Relaxed structures from a DFT study of an adatom of Cl on free-standing monolayer SnSe (puckered)

They can include metastable forms and reference structures, such as a clean host or a free molecule. Learned potentials proposed many of the starting structures, and made any amorphous part.

A slab (ClSe50Sn50, charge +2, net moment 1 μB), relaxed in r2SCAN+rVV10:
101
Lattice="20.8404 0 0 0 22.4615 0 0 0 19" pbc="T T F"
Sn 20.732 22.131 7.249
Sn 12.547 4.455 7.445
Sn 16.598 4.539 7.435
Sn 16.675 9.03 7.42
Sn 8.478 9.132 7.412
Sn 12.582 9.07 7.409
Sn 12.508 13.514 7.436
Sn 8.465 4.55 7.482
Sn 20.732 4.605 7.516
Sn 4.115 8.972 7.46
Sn 20.81 9.047 7.479
Sn 0.013 13.526 7.543
Sn 4.123 13.525 7.542
Sn 8.243 13.479 7.465
Sn 16.714 13.562 7.519
Sn 16.581 17.866 7.545
Sn 12.417 17.97 7.536
Sn 8.34 0.039 7.582
Se 18.693 2.735 7.644
Se 6.062 6.89 7.641
Se 10.487 7.226 7.632
Se 10.246 11.475 7.597
Sn 4.14 18.02 7.644
Sn 8.277 18.023 7.603
Sn 12.525 22.443 7.575
Sn 16.694 22.409 7.633
Sn 4.167 0.152 7.698
Se 14.596 2.581 7.744
Sn 4.332 4.689 7.667
Se 18.741 7.134 7.707
Se 2.035 7.159 7.746
Se 14.61 7.168 7.695
Se 2.07 11.608 7.739
Se 6.177 11.635 7.705
Se 14.614 11.698 7.658
Se 18.768 11.664 7.744
Se 14.421 15.965 7.68
Se 10.473 2.602 7.782
Se 6.336 2.756 7.814
Se 6.204 16.128 7.821
Se 10.336 16.133 7.765
Se 18.78 16.129 7.839
Sn 20.823 18.053 7.778
Se 2.111 20.616 7.842
Se 10.388 20.599 7.807
Se 14.613 20.56 7.841
Se 2.057 16.168 7.897
Se 6.191 20.694 7.897
Se 1.711 2.449 8.127
Se 18.742 20.551 8.245
Se 0.393 1.002 9.596
Se 12.532 4.932 10.109
Se 16.666 4.877 10.136
Se 8.451 5.002 10.147
Se 8.221 9.25 10.078
Se 4.141 9.34 10.145
Se 16.661 9.416 10.098
Se 12.538 9.451 10.094
Se 12.309 13.662 10.095
Se 12.533 0.35 10.247
Se 20.772 4.972 10.195
Se 20.805 9.38 10.168
Se 0.009 13.84 10.23
Se 4.154 13.823 10.229
Se 8.274 13.819 10.153
Se 16.662 13.886 10.207
Se 16.398 17.999 10.199
Se 12.438 18.333 10.217
Se 8.39 0.431 10.252
Se 16.71 0.468 10.259
Sn 18.756 2.429 10.32
Se 4.119 4.905 10.335
Sn 6.429 6.926 10.333
Sn 10.525 6.871 10.319
Sn 10.483 11.34 10.297
Sn 14.613 11.32 10.342
Se 4.146 18.395 10.324
Se 8.295 18.362 10.277
Se 4.286 0.607 10.37
Sn 14.607 2.269 10.438
Sn 14.599 6.788 10.367
Sn 18.699 6.831 10.394
Sn 2.021 6.862 10.423
Sn 2.07 11.247 10.411
Sn 6.218 11.211 10.374
Sn 18.738 11.278 10.416
Sn 10.358 15.648 10.432
Sn 14.588 15.784 10.396
Sn 10.509 2.265 10.467
Sn 6.443 2.4 10.502
Sn 6.226 15.708 10.489
Sn 18.761 15.713 10.514
Se 0.047 18.363 10.47
Sn 14.553 20.1 10.506
Sn 10.396 20.236 10.491
Sn 2.091 15.704 10.567
Sn 6.256 20.243 10.573
Sn 2.088 20.284 10.557
Sn 2.482 2.651 10.804
Sn 18.688 20.058 10.961
Cl 20.161 21.986 11.751

A slab (ClSe50Sn50, charge +2, net moment 1 μB), relaxed in r2SCAN+rVV10:
101
Lattice="20.8404 0 0 0 22.4615 0 0 0 19" pbc="T T F"
Sn 0.032 22.293 7.191
Sn 16.602 0.057 7.549
Sn 12.54 4.496 7.633
Sn 16.596 4.583 7.589
Sn -0.001 17.95 7.644
Sn 12.419 17.98 7.611
Sn 12.487 22.455 7.614
Sn 8.345 0.042 7.65
Sn 4.211 0.172 7.735
Sn 8.47 4.599 7.694
Sn 20.729 4.648 7.712
Sn 4.117 9.01 7.728
Sn 16.675 9.027 7.658
Sn 20.82 9.045 7.717
Sn 8.461 9.104 7.716
Sn 12.578 9.076 7.677
Sn 0.012 13.475 7.682
Sn 4.141 13.489 7.713
Sn 8.252 13.496 7.688
Sn 12.471 13.468 7.67
Sn 16.702 13.505 7.655
Sn 16.574 17.878 7.673
Sn 4.153 17.988 7.668
Sn 8.284 17.986 7.661
Se 18.698 2.78 7.785
Se 14.471 16.006 7.82
Se 18.772 20.648 7.829
Se 2.141 20.66 7.797
Se 14.596 2.614 7.89
Sn 4.35 4.726 7.889
Se 10.481 7.228 7.95
Se 10.278 11.51 7.913
Se 14.585 11.673 7.926
Se 10.366 16.131 7.934
Se 18.747 16.112 7.929
Se 10.385 20.603 7.905
Se 14.602 20.597 7.871
Se 10.466 2.651 7.952
Se 6.344 2.803 7.999
Se 6.088 6.941 7.953
Se 18.749 7.138 7.977
Se 2.059 7.179 8.034
Se 14.6 7.186 7.979
Se 2.079 11.592 7.992
Se 6.215 11.63 8.003
Se 18.764 11.635 7.984
Se 2.071 16.131 7.994
Se 6.205 16.113 7.979
Se 6.205 20.709 7.973
Se 1.678 2.435 8.336
Se 0.343 0.923 9.693
Se 16.738 0.375 10.205
Se 12.53 0.348 10.293
Se 8.392 0.417 10.327
Se 12.557 4.887 10.307
Se 16.668 4.854 10.291
Se 16.664 9.418 10.327
Se 12.369 13.767 10.338
Se 16.653 13.912 10.334
Se 8.29 18.38 10.33
Se 12.478 18.38 10.283
Se 20.826 18.426 10.328
Se 4.099 18.463 10.336
Se 4.279 0.571 10.43
Sn 18.739 2.367 10.45
Se 20.769 4.948 10.394
Se 8.455 4.987 10.376
Se 8.238 9.259 10.382
Se 4.154 9.379 10.404
Se 20.81 9.379 10.398
Se 12.532 9.463 10.359
Se 0.004 13.867 10.354
Se 4.146 13.863 10.391
Se 8.296 13.9 10.362
Se 16.46 18.142 10.382
Sn 18.66 20.041 10.414
Sn 14.559 15.742 10.504
Sn 2.066 20.368 10.503
Sn 10.501 2.25 10.622
Sn 14.63 2.21 10.564
Se 4.106 4.859 10.555
Sn 14.618 6.737 10.642
Sn 10.557 6.815 10.63
Sn 6.448 6.895 10.644
Sn 10.472 11.297 10.599
Sn 14.629 11.311 10.614
Sn 10.362 15.741 10.614
Sn 18.77 15.731 10.611
Sn 10.391 20.237 10.586
Sn 14.516 20.242 10.554
Sn 6.242 20.261 10.643
Sn 6.446 2.356 10.668
Sn 1.999 6.832 10.704
Sn 18.693 6.793 10.664
Sn 6.219 11.23 10.676
Sn 2.066 11.253 10.673
Sn 18.743 11.262 10.661
Sn 2.086 15.719 10.669
Sn 6.223 15.757 10.653
Sn 2.499 2.606 10.983
Cl 19.88 21.732 11.809

A slab (ClSe50Sn50, charge +2, net moment 1 μB), relaxed in r2SCAN+rVV10:
101
Lattice="20.8404 0 0 0 22.4615 0 0 0 19" pbc="T T F"
Sn 0.099 0.158 7.125
Sn 16.574 0.16 7.127
Sn 0.002 4.536 7.094
Sn 4.188 4.528 7.085
Sn 8.336 4.513 7.106
Sn 12.484 4.529 7.088
Sn 16.672 4.535 7.094
Sn 0.004 9.009 7.09
Sn 4.177 9.013 7.098
Sn 8.336 9.014 7.097
Sn 12.496 9.012 7.099
Sn 16.668 9.008 7.091
Sn 4.204 0.039 7.161
Sn 8.337 0.031 7.177
Sn 12.468 0.042 7.162
Sn 0.008 13.488 7.161
Sn 4.182 13.514 7.175
Sn 12.491 13.514 7.175
Sn 16.664 13.487 7.161
Sn 8.337 13.555 7.202
Sn 0.028 17.972 7.187
Sn 8.337 18.019 7.24
Sn 16.644 17.972 7.189
Se 2.095 7.145 7.32
Se 6.265 7.135 7.327
Se 10.408 7.134 7.329
Se 14.578 7.144 7.323
Se 18.757 7.131 7.317
Sn 4.179 18.053 7.251
Sn 12.495 18.053 7.253
Se 2.093 2.648 7.357
Se 6.251 2.637 7.367
Se 10.421 2.637 7.369
Se 14.58 2.648 7.36
Se 18.758 2.665 7.364
Se 2.097 11.631 7.374
Se 14.576 11.63 7.374
Se 18.757 11.629 7.369
Se 6.262 11.666 7.399
Se 10.412 11.666 7.4
Se 6.265 20.607 7.445
Se 10.409 20.609 7.447
Se 2.087 20.65 7.421
Se 14.585 20.653 7.423
Se 2.078 16.15 7.46
Se 14.595 16.15 7.462
Se 18.756 16.136 7.453
Se 6.235 16.155 7.466
Se 10.44 16.154 7.468
Se 18.757 20.764 7.474
Se 4.164 0.409 9.841
Se 8.335 0.436 9.849
Se 12.507 0.411 9.843
Se 0.033 0.461 9.773
Se 16.642 0.46 9.775
Se 0.007 4.898 9.775
Se 4.174 4.905 9.764
Se 8.335 4.882 9.792
Se 12.498 4.904 9.767
Se 16.668 4.897 9.775
Se 0.003 9.357 9.779
Se 4.182 9.367 9.786
Se 8.337 9.374 9.784
Se 12.491 9.366 9.787
Se 16.671 9.357 9.779
Se 0.009 13.831 9.847
Se 16.664 13.83 9.847
Sn 18.756 19.828 9.838
Se 4.166 13.87 9.863
Se 8.336 13.905 9.884
Se 12.508 13.868 9.864
Se 0.03 18.384 9.917
Se 4.139 18.443 9.918
Se 8.337 18.368 9.913
Se 12.534 18.444 9.92
Se 16.642 18.386 9.92
Sn 2.083 2.329 10.045
Sn 6.262 2.314 10.046
Sn 10.407 2.315 10.048
Sn 14.59 2.328 10.048
Sn 18.757 2.295 10.04
Sn 2.088 6.779 9.994
Sn 6.252 6.774 10.002
Sn 10.419 6.773 10.003
Sn 14.586 6.777 9.997
Sn 18.758 6.776 9.992
Sn 2.089 11.226 10.047
Sn 14.583 11.225 10.047
Sn 18.757 11.22 10.043
Sn 6.258 11.237 10.066
Sn 10.415 11.237 10.067
Sn 2.105 15.682 10.13
Sn 14.569 15.68 10.131
Sn 18.756 15.656 10.131
Sn 6.258 15.771 10.143
Sn 10.415 15.77 10.144
Sn 6.265 20.265 10.136
Sn 10.409 20.265 10.137
Sn 2.163 20.44 10.111
Sn 14.509 20.443 10.113
Cl 18.763 20.89 11.915

A slab (ClSe50Sn50, net moment 1 μB), relaxed in r2SCAN+rVV10:
101
Lattice="20.8404 0 0 0 22.4615 0 0 0 19" pbc="T T F"
Se 18.756 20.63 6.828
Sn 16.683 22.457 6.824
Sn 20.831 22.455 6.824
Sn 4.164 0.014 6.989
Sn 8.336 0.03 7.028
Sn 12.508 0.015 6.987
Sn 16.681 4.526 7.007
Sn 20.833 4.526 7.007
Sn 4.158 17.998 7.042
Sn 12.516 17.998 7.041
Sn 16.699 18.026 7.012
Sn 20.816 18.027 7.013
Sn 4.159 4.531 7.059
Sn 8.336 4.534 7.056
Sn 12.513 4.532 7.06
Sn 0.003 9.031 7.074
Sn 4.169 9.029 7.095
Sn 8.337 9.023 7.133
Sn 12.504 9.03 7.095
Sn 16.67 9.031 7.075
Sn 0.004 13.51 7.068
Sn 4.168 13.524 7.11
Sn 8.337 13.532 7.114
Sn 12.505 13.523 7.11
Sn 16.67 13.51 7.068
Sn 8.337 17.984 7.056
Se 2.077 2.66 7.245
Se 14.596 2.66 7.244
Se 18.756 2.655 7.241
Se 2.087 20.606 7.226
Se 14.586 20.607 7.224
Se 6.25 2.666 7.28
Se 10.423 2.667 7.279
Se 6.254 7.149 7.347
Se 10.42 7.149 7.347
Se 2.091 7.162 7.321
Se 14.582 7.163 7.322
Se 18.756 7.165 7.304
Se 2.094 11.643 7.346
Se 14.58 11.643 7.346
Se 18.757 11.643 7.328
Se 6.25 16.126 7.336
Se 10.424 16.126 7.335
Se 18.757 16.133 7.286
Se 2.063 16.15 7.309
Se 14.611 16.15 7.309
Se 6.253 20.624 7.283
Se 10.421 20.625 7.283
Se 6.253 11.657 7.369
Se 10.421 11.657 7.369
Se 16.748 0.286 9.524
Se 20.764 0.285 9.525
Se 4.146 0.407 9.657
Se 8.337 0.416 9.692
Se 12.527 0.408 9.656
Se 4.142 4.864 9.734
Se 8.337 4.876 9.734
Se 12.532 4.864 9.736
Se 16.681 4.885 9.677
Se 20.832 4.884 9.678
Se 16.676 9.395 9.743
Se 20.838 9.394 9.743
Se 16.677 13.901 9.731
Se 20.837 13.901 9.731
Se 4.148 18.4 9.703
Se 8.337 18.396 9.718
Se 12.526 18.4 9.702
Se 16.732 18.463 9.684
Se 20.781 18.462 9.686
Sn 18.757 20.328 9.743
Se 4.168 9.391 9.764
Se 8.337 9.393 9.8
Se 12.505 9.392 9.764
Se 4.148 13.921 9.775
Se 8.337 13.913 9.779
Se 12.526 13.922 9.775
Sn 2.025 2.205 9.89
Sn 14.647 2.206 9.889
Sn 18.757 2.183 9.901
Sn 6.242 2.273 9.942
Sn 10.429 2.274 9.941
Sn 2.061 20.292 9.916
Sn 14.612 20.294 9.915
Sn 2.062 6.745 9.982
Sn 6.235 6.731 10.004
Sn 10.438 6.731 10.005
Sn 14.612 6.745 9.983
Sn 18.757 6.747 9.965
Sn 2.08 11.258 10.011
Sn 6.249 11.26 10.031
Sn 10.425 11.261 10.032
Sn 14.594 11.258 10.012
Sn 18.757 11.266 9.996
Sn 2.067 15.785 9.976
Sn 6.247 15.783 10.008
Sn 10.427 15.784 10.007
Sn 14.607 15.784 9.975
Sn 18.757 15.779 9.963
Sn 6.241 20.254 9.953
Sn 10.432 20.253 9.953
Cl 18.756 20.554 12.176

A slab (ClSe50Sn50, net moment 1 μB), relaxed in r2SCAN+rVV10:
101
Lattice="20.8404 0 0 0 22.4615 0 0 0 19" pbc="T T F"
Se 2.084 2.643 6.822
Sn 0.011 4.47 6.82
Sn 4.157 4.47 6.819
Sn 0.026 0.047 7.007
Sn 4.141 0.047 7.007
Sn 8.326 0.016 7.031
Sn 12.504 0.001 7.046
Sn 16.682 0.016 7.032
Sn 8.332 4.494 6.977
Sn 12.504 4.509 7.016
Sn 16.676 4.494 6.977
Sn 0.008 9.002 6.994
Sn 4.159 9.002 6.994
Sn 8.326 9.008 7.046
Sn 12.504 9.01 7.043
Sn 16.682 9.008 7.047
Sn 4.171 13.509 7.063
Sn 8.337 13.506 7.082
Sn 12.504 13.5 7.121
Sn 16.672 13.506 7.083
Sn 20.837 13.509 7.063
Sn 4.171 17.989 7.059
Sn 8.336 18.002 7.099
Sn 12.504 18.009 7.103
Sn 16.672 18.002 7.1
Sn 20.837 17.989 7.059
Se 6.255 2.623 7.218
Se 18.754 2.623 7.218
Se 2.084 7.131 7.232
Se 6.244 7.137 7.234
Se 18.765 7.136 7.235
Se 10.42 2.642 7.271
Se 14.588 2.642 7.271
Se 10.417 7.143 7.267
Se 14.592 7.143 7.267
Se 2.084 11.643 7.292
Se 6.258 11.64 7.309
Se 10.422 11.626 7.334
Se 14.587 11.626 7.334
Se 18.75 11.64 7.309
Se 2.084 16.123 7.318
Se 6.261 16.123 7.334
Se 18.747 16.123 7.335
Se 2.084 20.615 7.28
Se 6.23 20.63 7.298
Se 10.417 20.605 7.324
Se 14.591 20.605 7.325
Se 18.777 20.63 7.299
Se 10.42 16.135 7.357
Se 14.588 16.135 7.357
Se 0.077 4.761 9.521
Se 4.091 4.761 9.52
Se 8.314 4.886 9.645
Se 16.695 4.886 9.646
Se 8.316 0.418 9.692
Se 12.504 0.413 9.706
Se 16.692 0.418 9.693
Se 0.058 0.48 9.679
Se 4.109 0.48 9.679
Sn 2.084 2.346 9.746
Se 12.504 4.894 9.68
Se 8.308 9.34 9.722
Se 16.7 9.34 9.722
Se 0.009 9.361 9.665
Se 4.159 9.361 9.664
Se 12.504 9.353 9.72
Se 0.003 13.872 9.731
Se 4.165 13.872 9.731
Se 0.004 18.381 9.722
Se 4.164 18.381 9.722
Se 8.336 13.869 9.751
Se 12.504 13.87 9.788
Se 16.673 13.869 9.752
Se 8.316 18.401 9.764
Se 12.504 18.392 9.768
Se 16.692 18.401 9.765
Sn 6.23 2.311 9.909
Sn 10.409 2.272 9.942
Sn 14.599 2.272 9.942
Sn 18.778 2.311 9.909
Sn 2.084 6.66 9.891
Sn 6.195 6.686 9.879
Sn 18.814 6.686 9.881
Sn 10.411 6.752 9.928
Sn 14.597 6.752 9.929
Sn 2.084 11.224 9.952
Sn 6.228 11.222 9.97
Sn 10.402 11.207 9.991
Sn 14.606 11.207 9.991
Sn 18.78 11.221 9.97
Sn 2.084 15.743 9.986
Sn 6.247 15.736 10
Sn 10.416 15.737 10.02
Sn 14.592 15.737 10.02
Sn 18.761 15.735 10.001
Sn 2.084 20.258 9.957
Sn 6.235 20.263 9.964
Sn 10.415 20.262 9.996
Sn 14.593 20.262 9.996
Sn 18.773 20.263 9.965
Cl 2.084 2.565 12.181

A slab (ClSe50Sn50, charge +1), relaxed in r2SCAN+rVV10:
101
Lattice="20.8404 0 0 0 22.4615 0 0 0 19" pbc="T T F"
Sn 4.203 0.043 7.119
Sn 8.336 0.037 7.136
Sn 12.468 0.045 7.119
Sn 0.102 0.167 7.095
Sn 16.571 0.171 7.1
Sn 4.183 4.531 7.117
Sn 8.336 4.516 7.133
Sn 12.488 4.532 7.119
Sn 16.676 4.54 7.128
Sn 20.838 4.539 7.126
Sn 0.003 8.998 7.129
Sn 4.175 9.001 7.131
Sn 8.336 9.001 7.13
Sn 12.498 9 7.132
Sn 16.669 8.998 7.13
Sn 0.007 13.468 7.135
Sn 4.18 13.496 7.145
Sn 12.494 13.497 7.146
Sn 16.665 13.468 7.136
Sn 0.028 17.967 7.129
Sn 16.646 17.968 7.129
Sn 8.337 13.535 7.166
Sn 4.178 18.043 7.174
Sn 8.337 18.007 7.151
Sn 12.496 18.045 7.175
Se 6.248 2.649 7.401
Se 10.424 2.65 7.402
Se 2.087 2.661 7.408
Se 14.586 2.661 7.406
Se 18.757 2.677 7.423
Se 2.094 7.145 7.402
Se 6.263 7.133 7.399
Se 10.409 7.132 7.399
Se 14.579 7.144 7.404
Se 18.756 7.134 7.404
Se 2.097 11.624 7.409
Se 14.575 11.624 7.41
Se 18.756 11.623 7.411
Se 6.261 11.661 7.421
Se 10.413 11.662 7.422
Se 18.756 16.141 7.429
Se 2.074 16.155 7.436
Se 6.231 16.158 7.432
Se 10.443 16.159 7.432
Se 14.6 16.157 7.441
Se 6.261 20.625 7.419
Se 10.411 20.625 7.419
Se 2.078 20.665 7.399
Se 14.593 20.669 7.397
Se 18.757 20.791 7.433
Se 0.024 0.443 9.742
Se 16.648 0.444 9.747
Se 4.161 0.405 9.795
Se 8.335 0.429 9.805
Se 12.509 0.406 9.796
Se 0.007 4.9 9.795
Se 4.172 4.9 9.783
Se 8.335 4.877 9.808
Se 12.5 4.899 9.786
Se 16.666 4.899 9.797
Se 0.005 9.371 9.8
Se 4.187 9.381 9.802
Se 8.337 9.386 9.8
Se 12.486 9.38 9.804
Se 16.667 9.372 9.801
Se 0.009 13.849 9.81
Se 16.664 13.848 9.811
Se 4.169 13.887 9.822
Se 8.337 13.924 9.837
Se 12.504 13.887 9.823
Se 4.14 18.446 9.839
Se 8.336 18.376 9.822
Se 12.532 18.448 9.839
Sn 18.759 19.838 9.789
Se 0.032 18.392 9.855
Se 16.642 18.398 9.854
Sn 2.079 2.302 10.086
Sn 6.262 2.293 10.072
Sn 10.408 2.294 10.073
Sn 14.592 2.304 10.084
Sn 18.758 2.267 10.09
Sn 2.087 6.763 10.074
Sn 6.251 6.754 10.072
Sn 10.42 6.754 10.072
Sn 14.586 6.762 10.076
Sn 18.757 6.76 10.076
Sn 2.092 11.227 10.079
Sn 6.26 11.242 10.088
Sn 10.413 11.242 10.089
Sn 14.581 11.227 10.08
Sn 18.757 11.222 10.082
Sn 2.107 15.692 10.096
Sn 14.568 15.69 10.101
Sn 18.757 15.666 10.096
Sn 6.259 15.782 10.099
Sn 10.415 15.782 10.1
Sn 6.266 20.261 10.095
Sn 10.407 20.261 10.095
Sn 2.166 20.435 10.079
Sn 14.506 20.438 10.077
Cl 18.763 20.845 11.905

A slab (ClSe50Sn50, charge +1), relaxed in r2SCAN+rVV10:
101
Lattice="20.8404 0 0 0 22.4615 0 0 0 19" pbc="T T F"
Sn 0.078 0.074 6.926
Sn 16.601 0.076 6.931
Sn 4.211 0.032 7.131
Sn 12.463 0.034 7.132
Sn 16.689 17.993 7.137
Sn 20.828 17.991 7.138
Se 18.761 20.694 7.084
Sn 8.336 0.01 7.188
Sn 4.171 4.529 7.241
Sn 12.506 4.528 7.244
Sn 8.336 4.552 7.247
Sn 16.685 4.564 7.167
Sn 20.837 4.563 7.168
Sn 4.162 17.992 7.228
Sn 12.512 17.993 7.227
Sn 0.012 9.028 7.281
Sn 4.17 9.03 7.318
Sn 12.508 9.029 7.318
Sn 16.666 9.028 7.281
Sn 0.008 13.477 7.274
Sn 4.183 13.499 7.339
Sn 12.495 13.502 7.338
Sn 16.667 13.476 7.273
Sn 8.338 17.97 7.253
Se 2.058 2.641 7.408
Se 14.623 2.639 7.398
Se 18.759 2.695 7.389
Sn 8.34 8.989 7.375
Sn 8.338 13.533 7.351
Se 2.107 20.65 7.364
Se 14.568 20.652 7.361
Se 6.258 2.677 7.465
Se 10.418 2.677 7.462
Se 2.103 7.162 7.539
Se 14.574 7.161 7.538
Se 18.759 7.158 7.504
Se 18.758 16.126 7.469
Se 2.042 16.154 7.542
Se 14.634 16.157 7.539
Se 6.256 20.609 7.469
Se 10.419 20.611 7.468
Se 6.245 7.121 7.571
Se 10.437 7.117 7.571
Se 2.105 11.623 7.579
Se 6.267 11.648 7.625
Se 14.572 11.623 7.581
Se 18.758 11.621 7.555
Se 10.412 11.651 7.625
Se 6.237 16.123 7.559
Se 10.438 16.123 7.558
Se 16.811 0.244 9.613
Se 20.711 0.25 9.605
Sn 18.754 20.414 9.718
Se 4.154 0.42 9.809
Se 12.523 0.423 9.811
Se 16.687 4.872 9.848
Se 20.831 4.872 9.848
Se 16.799 18.598 9.795
Se 20.713 18.597 9.794
Se 8.337 0.404 9.854
Se 4.108 4.803 9.929
Se 12.576 4.795 9.933
Se 8.339 4.859 9.941
Se 16.688 13.891 9.937
Se 20.828 13.89 9.939
Se 4.115 18.433 9.882
Se 8.338 18.395 9.915
Se 12.557 18.432 9.881
Sn 14.6 2.248 10.042
Sn 18.76 2.207 10.037
Se 8.342 9.343 10.047
Se 0.001 9.37 9.956
Se 4.176 9.375 9.995
Se 12.502 9.375 9.995
Se 16.676 9.368 9.957
Se 4.137 13.926 10.007
Se 8.338 13.941 10.016
Se 12.541 13.929 10.007
Sn 2.076 2.242 10.053
Sn 6.266 2.274 10.128
Sn 10.407 2.274 10.126
Sn 6.242 20.256 10.148
Sn 10.431 20.257 10.146
Sn 2.078 20.374 10.063
Sn 14.592 20.375 10.059
Sn 2.051 6.725 10.198
Sn 6.221 6.692 10.226
Sn 10.458 6.686 10.225
Sn 14.628 6.726 10.197
Sn 18.76 6.741 10.167
Sn 2.081 11.235 10.249
Sn 18.758 11.238 10.228
Sn 2.068 15.761 10.209
Sn 6.247 15.799 10.237
Sn 10.43 15.801 10.236
Sn 14.609 15.764 10.206
Sn 18.758 15.765 10.155
Sn 6.258 11.225 10.288
Sn 10.422 11.228 10.288
Sn 14.597 11.233 10.25
Cl 18.762 20.82 12.074

A slab (ClSe50Sn50, charge +1, net moment 2 μB), relaxed in r2SCAN+rVV10:
101
Lattice="20.8404 0 0 0 22.4615 0 0 0 19" pbc="T T F"
Se 18.757 20.628 6.789
Sn 16.698 0.006 6.855
Sn 20.816 0.007 6.857
Sn 4.158 0.043 7.007
Sn 12.514 0.043 7.005
Sn 8.336 0.058 7.039
Sn 4.159 4.54 7.023
Sn 8.336 4.541 7.021
Sn 12.514 4.54 7.022
Sn 16.679 4.536 6.963
Sn 20.834 4.536 6.967
Sn 0.006 9.043 6.987
Sn 4.173 9.039 7.002
Sn 8.336 9.032 7.038
Sn 12.5 9.04 7
Sn 16.667 9.044 6.986
Sn 0.004 13.535 6.99
Sn 16.669 13.535 6.989
Sn 4.168 13.553 7.032
Sn 8.336 13.565 7.033
Sn 12.504 13.552 7.03
Sn 4.152 18.039 7.026
Sn 8.336 18.025 7.03
Sn 12.519 18.039 7.025
Sn 16.707 18.077 7.024
Sn 20.805 18.078 7.028
Se 2.079 2.66 7.205
Se 6.248 2.663 7.23
Se 10.424 2.663 7.229
Se 14.594 2.659 7.201
Se 18.756 2.661 7.204
Se 2.094 7.168 7.221
Se 6.257 7.151 7.245
Se 10.416 7.151 7.245
Se 14.578 7.169 7.219
Se 18.757 7.172 7.196
Se 2.094 11.659 7.221
Se 6.253 11.68 7.242
Se 10.419 11.68 7.241
Se 14.578 11.659 7.219
Se 18.757 11.658 7.204
Se 2.055 16.178 7.224
Se 6.245 16.151 7.244
Se 10.427 16.151 7.243
Se 14.617 16.178 7.221
Se 18.756 16.16 7.216
Se 2.078 20.614 7.195
Se 6.25 20.639 7.247
Se 10.422 20.639 7.246
Se 14.594 20.614 7.19
Se 16.753 0.292 9.559
Se 20.763 0.296 9.561
Se 16.679 4.908 9.639
Se 20.834 4.907 9.642
Se 4.142 0.418 9.677
Se 8.337 0.427 9.705
Se 12.531 0.419 9.675
Se 4.144 4.883 9.702
Se 8.336 4.889 9.702
Se 12.529 4.882 9.701
Se -0.002 9.407 9.667
Se 4.171 9.41 9.681
Se 8.336 9.411 9.711
Se 12.501 9.41 9.68
Se 16.674 9.407 9.666
Se 4.146 13.93 9.709
Se 8.336 13.927 9.711
Se 12.526 13.93 9.708
Se 16.676 13.905 9.665
Se 20.836 13.905 9.666
Se 4.144 18.406 9.696
Se 8.336 18.4 9.699
Se 12.528 18.406 9.695
Se 16.726 18.457 9.702
Se 20.783 18.459 9.707
Sn 18.752 20.338 9.794
Sn 2.024 2.237 9.867
Sn 14.649 2.237 9.862
Sn 18.757 2.212 9.879
Sn 6.241 2.297 9.907
Sn 10.431 2.298 9.905
Sn 2.063 6.777 9.89
Sn 6.236 6.76 9.911
Sn 10.437 6.76 9.911
Sn 14.61 6.778 9.888
Sn 18.756 6.781 9.863
Sn 2.081 11.285 9.889
Sn 6.25 11.289 9.907
Sn 10.423 11.289 9.907
Sn 14.591 11.285 9.887
Sn 18.756 11.29 9.873
Sn 2.066 15.801 9.896
Sn 6.246 15.806 9.921
Sn 10.426 15.806 9.92
Sn 14.606 15.8 9.892
Sn 18.756 15.789 9.897
Sn 2.056 20.308 9.901
Sn 6.24 20.271 9.928
Sn 10.431 20.271 9.927
Sn 14.614 20.309 9.897
Cl 18.745 20.518 12.211
